Relaxed point defects in Mg5InAl9Te20 (I-4)

Each is one defect in a periodic cell, named by the atoms that it adds and removes. Nearby atoms may have rearranged, and its site needn't be the most stable one. Unless it was free, the lattice is the bulk crystal's, which may come from another functional.

One interstitial Al atom (Al19In2Mg10Te40, charge +3), relaxed in r2SCAN+rVV10:
71
Lattice="0 0 11.8252 13.8852 0 0 0 13.8852 0" pbc="T T T"
Al 9.689 1.457 0.02
Mg 5.612 2.789 0.005
Al 1.412 4.195 0.013
Mg 11.092 5.596 0.046
In 6.988 6.934 0.001
Te 0.628 9.046 1.49
Te 2.16 13.214 1.496
Te 11.72 0.828 1.612
Te 3.43 3.574 1.576
Te 13.301 4.842 1.595
Te 10.461 10.275 1.616
Te 6.199 11.953 1.643
Te 7.72 2.009 1.652
Te 4.851 7.53 1.748
Te 9.062 6.378 1.766
Al 11.034 12.514 2.825
Al 5.607 9.737 2.881
Al 1.395 11.126 2.946
Al 8.375 4.169 3.008
Al 2.811 1.523 3.065
Al 13.881 6.898 3.096
Te 0.555 2.171 4.184
Te 4.98 0.804 4.302
Te 10.558 3.546 4.345
Te 6.177 4.799 4.324
Te 2.226 6.348 4.325
Te 11.696 7.565 4.335
Te 7.692 9.136 4.338
Te 8.992 13.139 4.328
Te 13.187 11.826 4.378
Te 3.448 10.399 4.463
Mg 9.718 1.436 5.945
Al 5.565 2.821 5.927
Mg 6.954 6.94 5.93
Al 8.357 11.138 5.905
Mg 1.379 4.209 5.951
Al 11.099 5.543 5.955
Al 2.728 8.257 6.022
Mg 12.458 9.587 6.034
In 0.068 0.202 6.065
Mg 4.249 12.688 6.051
Te 7.552 2.194 7.521
Te 3.523 3.343 7.498
Te 13.11 4.986 7.545
Te 9.111 6.195 7.539
Te 4.785 7.736 7.533
Te 10.357 10.577 7.519
Te 6.372 11.725 7.526
Te 0.766 8.926 7.588
Te 11.757 0.626 7.688
Te 2.143 13.317 7.719
Al 4.155 5.515 8.849
Al 6.97 0.024 8.883
Al 12.44 2.852 8.934
Al 9.731 8.388 8.857
Al 1.436 11.094 8.916
Te 6.354 4.84 10.103
Te 7.538 9.075 10.124
Te 0.779 2.222 10.223
Te 1.993 6.171 10.212
Te 11.904 7.732 10.228
Te 3.634 10.462 10.22
Te 13.115 11.745 10.202
Te 4.785 0.625 10.255
Te 10.267 3.477 10.269
Te 9.136 13.321 10.26
Mg 13.745 0.088 11.717
Mg 2.935 8.267 11.747
Al 12.387 9.788 11.752
Mg 8.337 11.142 11.797
Al 4.288 12.448 11.769

One interstitial Al atom (Al19In2Mg10Te40, charge +2, atomic moments summing to 0.4 μB), relaxed in r2SCAN+rVV10:
71
Lattice="0 0 11.8252 13.8852 0 0 0 13.8852 0" pbc="T T T"
Al 9.7 1.439 0.025
Mg 5.598 2.819 0.01
Mg 11.097 5.57 0.041
In 6.968 6.957 0.012
Te 0.507 8.773 1.496
Te 2.249 13.496 1.509
Te 11.724 0.813 1.621
Te 7.718 2.015 1.641
Te 3.476 3.786 1.565
Te 13.243 4.64 1.585
Te 10.451 10.27 1.621
Te 6.188 11.961 1.655
Te 9.06 6.369 1.756
Te 4.842 7.562 1.76
Al 1.454 11.098 2.646
Al 5.575 9.764 2.926
Al 11.074 12.49 2.851
Al 2.887 1.708 3.036
Al 8.372 4.168 3.011
Al 13.802 6.713 3.079
Te 0.602 2.194 4.214
Te 4.993 0.851 4.318
Te 6.183 4.808 4.336
Te 7.693 9.144 4.339
Te 13.263 11.806 4.296
Te 9.007 13.133 4.325
Te 10.546 3.536 4.361
Te 2.176 6.324 4.351
Te 11.676 7.52 4.351
Te 3.412 10.389 4.454
Al 5.593 2.829 5.95
Mg 6.93 6.967 5.932
Al 8.361 11.141 5.912
In 0.102 0.143 6.011
Mg 9.742 1.406 5.956
Mg 1.38 4.205 6.001
Al 11.065 5.534 5.976
Al 2.702 8.278 6.004
Mg 12.48 9.617 5.964
Mg 4.231 12.66 5.992
Te 7.589 2.204 7.532
Te 3.548 3.344 7.518
Te 9.069 6.186 7.547
Te 4.756 7.742 7.531
Te 10.371 10.555 7.503
Te 6.367 11.755 7.512
Te 13.086 4.983 7.557
Te 0.746 8.948 7.587
Te 11.803 0.603 7.669
Te 2.16 13.299 7.711
Al 9.706 8.382 8.848
Al 6.989 0.036 8.886
Al 12.456 2.83 8.927
Al 4.154 5.526 8.858
Al 1.435 11.098 8.943
Te 6.36 4.862 10.107
Te 7.526 9.093 10.128
Te 4.815 0.65 10.249
Te 0.801 2.214 10.2
Te 1.98 6.187 10.19
Te 11.862 7.713 10.215
Te 10.277 3.446 10.261
Te 3.603 10.491 10.307
Te 13.142 11.724 10.291
Te 9.15 13.305 10.262
Mg 13.804 0.107 11.76
Al 1.407 4.202 11.818
Mg 2.862 8.268 11.796
Al 12.395 9.715 11.788
Mg 8.327 11.149 11.82
Al 4.252 12.529 11.816

One interstitial In atom (Al18In3Mg10Te40, charge +3), loosely relaxed in r2SCAN+rVV10:
71
Lattice="0 0 11.8252 13.8852 0 0 0 13.8852 0" pbc="T T T"
Al 9.698 1.468 0.021
Mg 5.616 2.787 0.009
Al 1.418 4.198 0.013
In 6.983 6.922 0.009
Mg 11.091 5.602 0.051
Te 0.589 8.937 1.42
Te 2.187 13.331 1.419
Te 11.719 0.835 1.624
Te 3.45 3.621 1.577
Te 13.29 4.799 1.592
Te 10.452 10.285 1.611
Te 6.194 11.946 1.64
Te 7.725 2.005 1.651
Te 9.061 6.375 1.772
Te 4.849 7.531 1.753
Al 10.984 12.532 2.829
Al 5.643 9.723 2.888
In 1.385 11.132 2.947
Al 8.377 4.163 3.01
Al 2.835 1.557 3.053
Al 13.865 6.859 3.089
Te 0.568 2.17 4.179
Te 4.989 0.797 4.294
Te 10.563 3.543 4.344
Te 6.179 4.79 4.322
Te 2.217 6.348 4.326
Te 11.689 7.561 4.325
Te 7.732 9.127 4.341
Te 8.942 13.156 4.331
Te 3.557 10.365 4.536
Te 13.06 11.856 4.456
Mg 9.725 1.436 5.949
Al 5.573 2.809 5.923
Al 11.092 5.545 5.949
Mg 6.952 6.936 5.92
Al 8.354 11.141 5.911
Mg 1.384 4.205 5.953
Al 2.745 8.24 6.037
In 0.064 0.218 6.073
Mg 12.434 9.558 6.064
Mg 4.271 12.695 6.069
Te 7.564 2.204 7.519
Te 3.531 3.327 7.493
Te 13.112 5.009 7.534
Te 9.099 6.184 7.531
Te 4.795 7.705 7.549
Te 10.34 10.573 7.539
Te 6.383 11.726 7.548
Te 0.774 8.931 7.584
Te 11.762 0.656 7.701
Te 2.142 13.316 7.709
Al 6.997 0.033 8.881
Al 12.44 2.885 8.932
Al 4.171 5.485 8.857
Al 9.695 8.378 8.855
Al 1.437 11.098 8.914
Te 6.375 4.825 10.107
Te 7.514 9.068 10.136
Te 4.809 0.632 10.24
Te 0.776 2.238 10.212
Te 2.003 6.161 10.198
Te 11.873 7.732 10.213
Te 3.629 10.466 10.227
Te 13.118 11.741 10.204
Te 10.264 3.49 10.271
Te 9.153 13.326 10.266
Mg 13.718 0.11 11.692
Mg 2.947 8.253 11.731
Al 12.366 9.779 11.737
Mg 8.33 11.146 11.788
Al 4.298 12.463 11.755

One interstitial In atom (Al18In3Mg10Te40, charge +1), relaxed in r2SCAN+rVV10:
71
Lattice="0 0 11.8252 13.8852 0 0 0 13.8852 0" pbc="T T T"
Al 9.752 1.347 0.01
In 6.935 6.936 0.029
Mg 2.784 8.311 0.039
Mg 8.329 11.092 0.018
Al 4.193 12.43 0.005
Te 3.404 3.291 1.168
Te 11.751 0.76 1.607
Te 7.756 1.955 1.621
Te 13.286 4.77 1.574
Te 0.593 9.135 1.557
Te 10.484 10.276 1.579
Te 6.167 11.847 1.627
Te 2.152 13.004 1.568
Te 9.099 6.335 1.693
Te 4.805 7.469 1.786
Al 2.788 1.299 2.881
Al 8.571 4.089 2.906
Al 13.713 7.02 2.872
Al 11.118 12.447 2.922
Al 5.511 9.702 3.004
In 3.66 4.188 3.994
Te 0.624 2.095 4.169
Te 13.312 11.746 4.182
Te 4.995 0.768 4.269
Te 10.679 3.483 4.342
Te 11.6 7.581 4.323
Te 7.738 9.104 4.274
Te 3.347 10.403 4.329
Te 8.955 13.099 4.271
Te 6.57 4.728 4.516
Te 1.831 6.52 4.508
Mg 9.721 1.357 5.886
Al 11.104 5.553 5.92
Mg 12.509 9.708 5.902
Al 8.377 11.099 5.868
Mg 4.207 12.519 5.934
In 0.005 13.856 5.907
Al 5.587 2.7 5.985
Mg 1.312 4.109 6.014
Mg 7.019 7.066 5.999
Al 2.766 8.485 5.998
Te 7.589 2.078 7.544
Te 4.762 7.689 7.491
Te 10.368 10.532 7.485
Te 6.367 11.645 7.461
Te 11.75 0.559 7.598
Te 3.539 3.307 7.57
Te 13.063 4.94 7.565
Te 9.131 6.169 7.556
Te 0.759 8.998 7.575
Te 2.136 13.307 7.628
Al 12.371 2.76 8.864
Al 4.148 5.514 8.854
Al 9.752 8.372 8.861
Al 1.429 11.137 8.935
Al 7.01 13.764 8.866
Te 6.383 4.872 10.058
Te 7.541 9.048 10.127
Te 4.844 0.51 10.206
Te 0.695 2.173 10.162
Te 1.991 6.219 10.177
Te 11.919 7.737 10.204
Te 3.607 10.429 10.241
Te 13.102 11.762 10.212
Te 10.241 3.394 10.261
Te 9.171 13.216 10.256
Mg 5.781 2.688 11.633
Al 1.298 4.21 11.683
Mg 0.013 0.01 11.815
Mg 11.134 5.56 11.776
Al 12.482 9.752 11.785

One interstitial In atom (Al18In3Mg10Te40, charge +2, atomic moments summing to 0.6 μB), relaxed in r2SCAN+rVV10:
71
Lattice="0 0 11.8252 13.8852 0 0 0 13.8852 0" pbc="T T T"
Al 9.737 1.323 0.015
Mg 8.332 11.065 0.009
Al 4.178 12.436 0.024
Mg 13.877 13.877 0.029
Te 3.382 3.289 1.309
Te 4.874 7.699 1.537
Te 11.717 0.734 1.625
Te 7.742 1.932 1.637
Te 13.267 4.741 1.593
Te 0.58 9.129 1.6
Te 10.463 10.245 1.592
Te 6.186 11.875 1.622
Te 2.155 13.023 1.598
Te 9.093 6.323 1.726
Al 8.583 4.05 2.907
Al 13.684 6.992 2.868
Al 11.088 12.421 2.935
Al 2.777 1.274 2.98
Al 5.551 9.787 3.071
In 4.132 5.411 3.208
Te 0.603 2.079 4.161
Te 13.292 11.742 4.185
Te 4.989 0.736 4.282
Te 7.745 9.076 4.304
Te 3.326 10.361 4.333
Te 8.933 13.077 4.292
Te 10.676 3.45 4.359
Te 11.599 7.55 4.351
Te 6.612 4.66 4.608
Te 1.754 6.442 4.593
Mg 9.718 1.322 5.911
Al 11.119 5.509 5.941
Mg 12.509 9.705 5.901
Al 8.372 11.09 5.903
In 13.859 13.851 5.914
Al 5.563 2.623 5.997
Mg 1.285 4.024 6.002
Al 2.759 8.457 6.027
Mg 4.184 12.492 5.956
Mg 7.048 7.059 6.066
Te 3.52 3.306 7.48
Te 4.758 7.67 7.509
Te 10.387 10.538 7.491
Te 6.349 11.624 7.487
Te 11.746 0.54 7.634
Te 7.57 2.051 7.551
Te 13.078 4.908 7.584
Te 9.166 6.144 7.589
Te 0.751 8.987 7.591
Te 2.112 13.313 7.623
Al 4.133 5.478 8.83
Al 9.802 8.368 8.848
Al 12.388 2.737 8.898
Al 1.406 11.152 8.932
Al 6.978 13.752 8.892
Te 6.351 4.781 10.04
Te 7.572 9.029 10.081
Te 4.799 0.517 10.215
Te 0.721 2.136 10.199
Te 1.981 6.153 10.177
Te 11.937 7.716 10.228
Te 3.593 10.453 10.228
Te 13.09 11.75 10.241
Te 10.241 3.37 10.273
Te 9.152 13.201 10.256
Mg 5.735 2.654 11.69
Al 1.287 4.174 11.72
In 7.067 6.857 11.73
Mg 2.638 8.348 11.749
Mg 11.128 5.538 11.783
Al 12.469 9.739 11.809

Te in place of one Mg atom (Al18In2Mg9Te41, charge +2), relaxed in r2SCAN+rVV10:
70
Lattice="0 0 11.8252 13.8852 0 0 0 13.8852 0" pbc="T T T"
Mg 13.878 0.014 0.02
Al 9.714 1.404 0.013
Mg 5.579 2.751 0
Al 1.377 4.092 0.032
Mg 11.104 5.559 0.007
Al 4.198 12.57 0.06
Te 11.705 0.758 1.605
Te 7.721 1.992 1.622
Te 3.432 3.605 1.572
Te 13.287 4.818 1.592
Te 10.448 10.26 1.59
Te 6.19 11.866 1.601
Te 2.165 13.113 1.607
Te 9.064 6.351 1.746
Te 0.514 9.248 1.744
Te 4.929 7.454 1.83
Al 2.8 1.429 2.929
Al 11.067 12.455 2.923
Al 8.382 4.136 2.993
Al 0 6.923 3.033
Al 5.527 9.791 3.057
Te 0.588 2.106 4.156
Te 13.267 11.737 4.182
Te 4.962 0.781 4.27
Te 10.557 3.517 4.345
Te 6.19 4.803 4.309
Te 2.193 6.343 4.337
Te 11.705 7.548 4.34
Te 7.715 9.099 4.325
Te 3.328 10.378 4.348
Te 8.924 13.106 4.301
In 0.003 0.001 5.888
Mg 9.714 1.37 5.922
Al 5.54 2.772 5.875
Mg 1.367 4.15 5.874
Al 11.116 5.531 5.936
Mg 6.969 6.938 5.945
Al 2.773 8.349 5.934
Mg 12.483 9.707 5.922
Al 8.346 11.115 5.912
Mg 4.188 12.54 5.907
Te 7.542 2.186 7.477
Te 3.506 3.313 7.462
Te 13.13 4.926 7.526
Te 9.129 6.163 7.535
Te 4.775 7.72 7.52
Te 0.764 8.916 7.532
Te 10.361 10.553 7.505
Te 6.329 11.733 7.497
Te 11.778 0.574 7.625
Te 2.121 13.291 7.624
Al 4.182 5.486 8.76
Al 9.755 8.367 8.832
Al 1.368 11.103 8.835
Al 6.949 0.023 8.855
Al 12.452 2.775 8.895
Te 6.327 4.805 10.088
Te 1.888 6.014 10.061
Te 7.545 9.065 10.085
Te 3.689 10.603 10.121
Te 4.762 0.617 10.215
Te 0.775 2.15 10.213
Te 10.288 3.419 10.248
Te 11.91 7.707 10.217
Te 13.127 11.729 10.236
Te 9.111 13.303 10.226
In 7.034 6.91 11.757
Te 2.784 8.306 11.82
Al 12.425 9.737 11.781
Mg 8.346 11.126 11.784

Te in place of one Al atom (Al17In2Mg10Te41, charge +3), relaxed in r2SCAN+rVV10:
70
Lattice="0 0 11.8252 13.8852 0 0 0 13.8852 0" pbc="T T T"
Al 9.71 1.408 0.012
In 7.014 6.878 0.04
Mg 2.775 8.318 0.02
Al 12.431 9.777 0
Mg 5.557 2.785 0.111
Mg 0.013 13.865 0.149
Te 13.24 4.689 1.531
Te 0.555 9.055 1.534
Te 10.349 10.217 1.523
Te 6.258 11.964 1.522
Te 11.675 0.717 1.625
Te 7.751 2.047 1.643
Te 3.336 3.641 1.709
Te 9.189 6.421 1.705
Te 4.881 7.609 1.684
Te 2.295 13.042 1.758
Al 0.009 6.855 2.841
Al 5.523 9.846 2.867
Al 10.989 12.403 2.9
Al 8.467 4.203 2.966
Al 2.808 1.427 3.097
Te 3.169 10.649 3.989
Te 2.337 6.135 4.06
Te 0.554 2.059 4.224
Te 13.207 11.713 4.157
Te 5.012 0.829 4.34
Te 10.601 3.47 4.32
Te 6.242 4.833 4.27
Te 7.593 9.203 4.349
Te 8.883 13.156 4.281
Te 11.856 7.466 4.368
Mg 9.713 1.376 5.934
Al 5.628 2.855 5.9
Mg 1.375 4.112 5.905
Al 11.195 5.442 5.919
Mg 7.016 6.956 5.889
Te 2.748 8.361 5.916
Mg 12.433 9.707 5.909
Al 8.265 11.212 5.903
Mg 4.175 12.564 5.904
In 13.782 13.814 5.914
Te 3.594 3.479 7.449
Te 7.572 2.222 7.517
Te 9.164 6.111 7.456
Te 10.306 10.596 7.455
Te 6.279 11.772 7.538
Te 13.167 4.881 7.57
Te 2.032 13.112 7.581
Te 11.736 0.549 7.668
Te 5.008 7.885 7.781
Te 0.467 8.726 7.865
Al 9.726 8.358 8.647
Al 6.865 0.092 8.886
Al 12.523 2.704 8.936
Al 4.244 5.528 8.951
Al 1.317 11.05 9.018
Te 7.467 8.909 9.952
Te 11.947 7.842 10.06
Te 10.337 3.397 10.225
Te 6.421 4.759 10.17
Te 9.049 13.334 10.204
Te 4.676 0.701 10.261
Te 0.856 2.06 10.261
Te 2.058 6.133 10.263
Te 3.543 10.49 10.291
Te 13.052 11.804 10.305
Mg 8.29 11.105 11.647
Mg 11.172 5.566 11.72
Al 1.381 4.113 11.806
Al 4.223 12.527 11.813

Te in place of one Al atom (Al17In2Mg10Te41, charge +2, atomic moments summing to 0.6 μB), relaxed in r2SCAN+rVV10:
70
Lattice="0 0 11.8252 13.8852 0 0 0 13.8852 0" pbc="T T T"
Al 9.71 1.408 0.009
In 7.004 6.902 0.041
Mg 2.769 8.322 0.019
Al 12.428 9.745 0.009
Mg 5.574 2.761 0.059
Mg 0 13.883 0.092
Te 13.245 4.692 1.53
Te 6.233 11.963 1.538
Te 11.684 0.736 1.618
Te 7.745 2.031 1.638
Te 3.381 3.61 1.63
Te 0.561 9.06 1.554
Te 10.379 10.241 1.564
Te 9.148 6.392 1.735
Te 4.866 7.601 1.696
Te 2.237 13.097 1.671
Al 13.86 6.864 2.854
Al 5.544 9.827 2.884
Al 11.024 12.424 2.914
Al 2.805 1.431 3.016
Al 8.435 4.184 2.985
Te 3.243 10.615 4.033
Te 2.254 6.121 4.072
Te 0.572 2.078 4.205
Te 13.244 11.736 4.163
Te 4.985 0.814 4.317
Te 10.584 3.485 4.335
Te 6.214 4.817 4.286
Te 7.63 9.173 4.34
Te 8.905 13.142 4.295
Te 11.812 7.491 4.36
Mg 9.713 1.375 5.936
Al 5.6 2.825 5.895
Mg 1.363 4.114 5.914
Al 11.166 5.477 5.926
Mg 7.003 6.946 5.897
Te 2.76 8.351 5.913
Mg 12.449 9.719 5.901
Al 8.297 11.177 5.905
Mg 4.182 12.557 5.91
In 13.818 13.842 5.906
Te 7.562 2.205 7.507
Te 3.573 3.43 7.458
Te 9.148 6.137 7.48
Te 10.324 10.571 7.474
Te 6.3 11.745 7.521
Te 13.146 4.908 7.56
Te 2.06 13.176 7.593
Te 11.75 0.562 7.654
Te 4.991 7.802 7.768
Te 0.525 8.824 7.81
Al 9.731 8.36 8.737
Al 6.891 0.058 8.87
Al 12.501 2.733 8.919
Al 4.225 5.493 8.94
Al 1.348 11.092 8.999
Te 7.515 8.974 10.036
Te 11.903 7.784 10.143
Te 4.709 0.673 10.229
Te 0.826 2.092 10.232
Te 10.319 3.404 10.228
Te 6.421 4.779 10.16
Te 2.048 6.14 10.25
Te 9.073 13.324 10.206
Te 3.558 10.488 10.281
Te 13.055 11.767 10.293
Mg 8.316 11.12 11.705
Al 1.389 4.118 11.797
Mg 11.134 5.565 11.761
Al 4.202 12.531 11.81

Te in place of one In atom (Al18InMg10Te41, charge +3), relaxed in r2SCAN+rVV10:
70
Lattice="0 0 11.8252 13.8852 0 0 0 13.8852 0" pbc="T T T"
Al 9.679 1.464 0.009
Al 1.445 4.218 0.007
In 6.949 6.953 0
Mg 11.15 5.531 0.134
Mg 2.749 8.38 0.144
Te 11.692 0.743 1.549
Te 3.475 3.624 1.549
Te 10.395 10.242 1.537
Te 2.206 13.134 1.543
Te 7.621 1.917 1.561
Te 6.266 11.976 1.558
Te 9.031 6.281 1.743
Te 4.86 7.605 1.744
Te 13.391 4.709 1.76
Te 0.459 9.199 1.768
Al 2.797 1.45 2.846
Al 11.133 12.401 2.817
Al 8.293 4.08 2.961
Al 5.599 9.809 2.955
Al 13.87 6.939 3.146
Te 13.496 11.606 3.948
Te 0.454 2.204 4.024
Te 4.862 0.831 4.333
Te 10.491 3.466 4.316
Te 6.138 4.812 4.288
Te 7.757 9.084 4.28
Te 3.404 10.422 4.309
Te 9.093 13.05 4.332
Te 2.215 6.391 4.367
Te 11.653 7.5 4.379
Mg 9.666 1.371 5.937
Al 5.473 2.861 5.889
Mg 1.368 4.221 5.898
Al 11.028 5.469 5.943
Mg 6.95 6.949 5.912
Al 2.855 8.417 5.933
Mg 12.524 9.665 5.888
Al 8.417 11.033 5.882
Mg 4.227 12.524 5.924
Te 13.865 13.864 5.914
Te 6.39 11.662 7.449
Te 7.5 2.231 7.455
Te 3.471 3.41 7.515
Te 13.052 4.821 7.497
Te 9.079 6.131 7.546
Te 4.807 7.758 7.532
Te 0.83 9.049 7.489
Te 10.421 10.485 7.506
Te 2.225 13.463 7.813
Te 11.615 0.423 7.865
Al 6.942 0.004 8.675
Al 4.084 5.607 8.869
Al 9.807 8.292 8.864
Al 12.408 2.773 9
Al 1.463 11.108 8.98
Te 4.697 0.487 10.054
Te 6.286 4.866 10.084
Te 7.602 9.035 10.075
Te 9.185 13.417 10.066
Te 0.748 2.212 10.274
Te 10.247 3.492 10.288
Te 1.922 6.271 10.276
Te 11.981 7.628 10.25
Te 3.631 10.41 10.276
Te 13.144 11.695 10.277
Mg 5.517 2.75 11.686
Mg 8.367 11.145 11.681
Mg 0.01 0.013 11.823
Al 12.42 9.684 11.811
Al 4.215 12.44 11.818

Mg in place of one Te atom (Al18In2Mg11Te39, charge +2), relaxed in r2SCAN+rVV10:
70
Lattice="0 0 11.8252 13.8852 0 0 0 13.8852 0" pbc="T T T"
Al 4.208 12.514 0.035
In 6.487 7.321 0.571
Te 3.429 3.511 1.378
Te 10.479 10.331 1.544
Te 11.742 0.787 1.575
Te 7.744 1.994 1.594
Te 13.222 4.785 1.551
Te 0.57 9.175 1.615
Te 6.215 11.806 1.594
Te 2.185 13.149 1.594
Te 8.968 6.398 1.706
Mg 4.406 5.856 2.613
Al 5.724 9.554 2.838
Al 8.464 4.162 2.893
Al 13.815 6.961 2.872
Al 11.106 12.492 2.917
Al 2.802 1.419 2.968
Te 3.494 10.204 4.113
Te 5 0.817 4.245
Te 0.615 2.151 4.169
Te 13.282 11.783 4.206
Te 2.152 6.353 4.285
Te 11.74 7.572 4.338
Te 7.855 9.064 4.28
Te 8.953 13.136 4.301
Te 10.549 3.537 4.355
Te 6.315 4.81 4.39
Mg 4.241 12.431 5.744
In 0.008 0.017 5.903
Mg 9.697 1.4 5.95
Al 5.504 2.749 5.943
Mg 1.386 4.126 5.942
Al 11.106 5.571 5.932
Al 2.857 8.384 5.888
Mg 12.481 9.744 5.939
Al 8.354 11.132 5.883
Mg 7.044 7.042 5.999
Te 6.331 11.715 7.443
Te 7.522 2.252 7.536
Te 3.546 3.402 7.54
Te 13.131 4.98 7.507
Te 4.811 7.754 7.5
Te 0.84 8.959 7.456
Te 10.3 10.488 7.527
Te 2.215 13.252 7.498
Te 11.788 0.612 7.624
Te 9.116 6.136 7.578
Al 6.946 0.006 8.814
Al 1.496 11.114 8.837
Al 12.456 2.82 8.87
Al 4.212 5.583 8.883
Al 9.644 8.343 8.945
Te 4.795 0.595 10.217
Te 0.777 2.174 10.174
Te 10.293 3.449 10.231
Te 1.98 6.188 10.18
Te 11.89 7.752 10.194
Te 3.685 10.499 10.228
Te 13.185 11.734 10.164
Te 9.137 13.336 10.168
Te 7.461 9.038 10.274
Te 6.299 5.168 10.398
Mg 2.413 8.496 11.562
Mg 5.73 2.776 11.66
Al 1.293 4.199 11.739
Mg 8.386 11.185 11.737
Mg 0.007 0.012 11.796
Al 9.75 1.418 11.803
Mg 11.019 5.638 11.795
Al 12.47 9.767 11.767

Mg in place of one Te atom (Al18In2Mg11Te39, charge +4), loosely relaxed in r2SCAN+rVV10:
70
Lattice="0 0 11.8252 13.8852 0 0 0 13.8852 0" pbc="T T T"
Al 9.752 1.402 -0.001
Al 12.446 9.812 0.002
Al 4.112 12.524 0.004
Te 3.393 3.34 1.336
Te 6.219 12.008 1.512
Te 11.729 0.805 1.604
Te 7.753 1.99 1.633
Te 13.29 4.761 1.614
Te 0.608 9.2 1.588
Te 10.456 10.309 1.606
Te 2.116 13.049 1.598
Te 9.083 6.435 1.731
Al 13.782 7.014 2.829
Al 8.502 4.139 2.88
Al 11.101 12.5 2.919
Al 2.754 1.288 2.983
Mg 4 5.1 3.291
Al 5.732 10.383 3.42
Te 0.596 2.142 4.148
Te 13.305 11.809 4.171
Te 4.992 0.783 4.254
Te 10.591 3.546 4.324
Te 11.702 7.591 4.314
Te 7.806 9.172 4.305
Te 3.327 10.438 4.296
Te 8.941 13.15 4.277
Te 6.419 4.799 4.487
Te 1.979 6.466 4.468
In 13.83 0.038 5.9
Mg 9.73 1.394 5.887
Al 11.135 5.568 5.9
Mg 12.53 9.765 5.871
Al 8.46 11.2 5.94
Al 5.557 2.684 5.956
Mg 1.255 4.111 5.972
Mg 7.021 7.126 6.035
Al 2.853 8.486 6.015
Mg 4.171 12.603 5.991
Te 3.504 3.355 7.419
Te 7.569 2.126 7.496
Te 9.171 6.243 7.519
Te 0.812 9.035 7.543
Te 10.471 10.648 7.511
Te 6.375 11.69 7.467
Te 11.736 0.619 7.632
Te 13.073 4.998 7.559
Te 4.808 7.763 7.557
Te 2.097 13.421 7.61
Al 4.147 5.519 8.746
Al 9.841 8.454 8.781
Al 12.4 2.818 8.882
Al 1.462 11.232 8.867
Al 6.97 13.839 8.868
Te 6.321 4.718 9.976
Te 7.573 9.102 10.019
Te 2.006 6.073 10.135
Te 4.764 0.575 10.17
Te 0.726 2.158 10.174
Te 11.93 7.78 10.24
Te 3.652 10.513 10.193
Te 13.136 11.763 10.208
Te 9.147 13.293 10.226
Te 10.25 3.462 10.266
Mg 1.985 8.579 11.151
In 7.491 6.723 11.355
Mg 5.731 2.637 11.712
Al 1.273 4.159 11.726
Mg 13.856 0.028 11.822
Mg 11.186 5.584 11.805
Mg 8.401 11.127 11.791

Mg in place of one Te atom (Al18In2Mg11Te39, charge -2), relaxed in r2SCAN+rVV10:
70
Lattice="0 0 11.8252 13.8852 0 0 0 13.8852 0" pbc="T T T"
Mg 0.016 0.036 0.008
Mg 11.128 5.601 0.019
Al 12.44 9.751 0.007
Al 4.215 12.335 0.05
Mg 2.935 8.009 0.22
In 6.372 7.156 0.357
Te 3.487 3.657 1.488
Te 0.614 9.166 1.499
Te 10.393 10.336 1.548
Te 11.712 0.782 1.588
Te 7.717 2.038 1.586
Te 13.359 4.84 1.552
Te 9.065 6.363 1.608
Te 2.2 13.16 1.572
Te 6.038 11.455 1.673
Mg 4.241 6.666 2.391
Al 2.847 1.461 2.876
Al 8.457 4.237 2.866
Al 0.003 7.051 2.886
Al 11.062 12.473 2.915
Al 5.332 9.109 3.053
Te 4.985 0.78 4.243
Te 0.643 2.126 4.155
Te 13.282 11.776 4.151
Te 10.548 3.539 4.32
Te 6.247 4.875 4.263
Te 11.728 7.594 4.297
Te 8.942 13.144 4.314
Te 2.092 6.424 4.417
Te 7.786 9.174 4.364
Te 3.314 10.436 4.402
Al 5.557 2.803 5.817
Mg 9.722 1.407 5.907
Mg 1.377 4.159 5.906
Al 11.103 5.586 5.877
Mg 7.012 7.06 5.914
Mg 12.496 9.743 5.9
Al 8.402 11.121 5.937
Mg 4.191 12.536 5.937
In 0.041 13.869 5.891
Al 2.762 8.477 5.985
Te 3.548 3.325 7.414
Te 7.54 2.196 7.46
Te 13.099 4.951 7.481
Te 9.145 6.19 7.51
Te 4.774 7.693 7.47
Te 10.42 10.58 7.545
Te 6.36 11.748 7.493
Te 11.797 0.63 7.604
Te 0.725 8.973 7.561
Te 2.12 13.283 7.674
Al 4.203 5.482 8.812
Al 6.941 0.019 8.852
Al 12.473 2.815 8.89
Al 9.719 8.396 8.878
Al 1.426 11.078 8.968
Te 1.969 6.181 10.022
Te 6.37 4.917 10.079
Te 7.542 8.983 10.116
Te 0.776 2.207 10.236
Te 10.313 3.439 10.245
Te 11.905 7.75 10.212
Te 4.804 0.518 10.308
Te 3.533 10.335 10.331
Te 13.115 11.767 10.257
Te 9.084 13.287 10.263
Mg 5.644 2.819 11.668
Al 1.442 4.29 11.728
Al 9.711 1.417 11.822
Mg 8.195 11.062 11.777
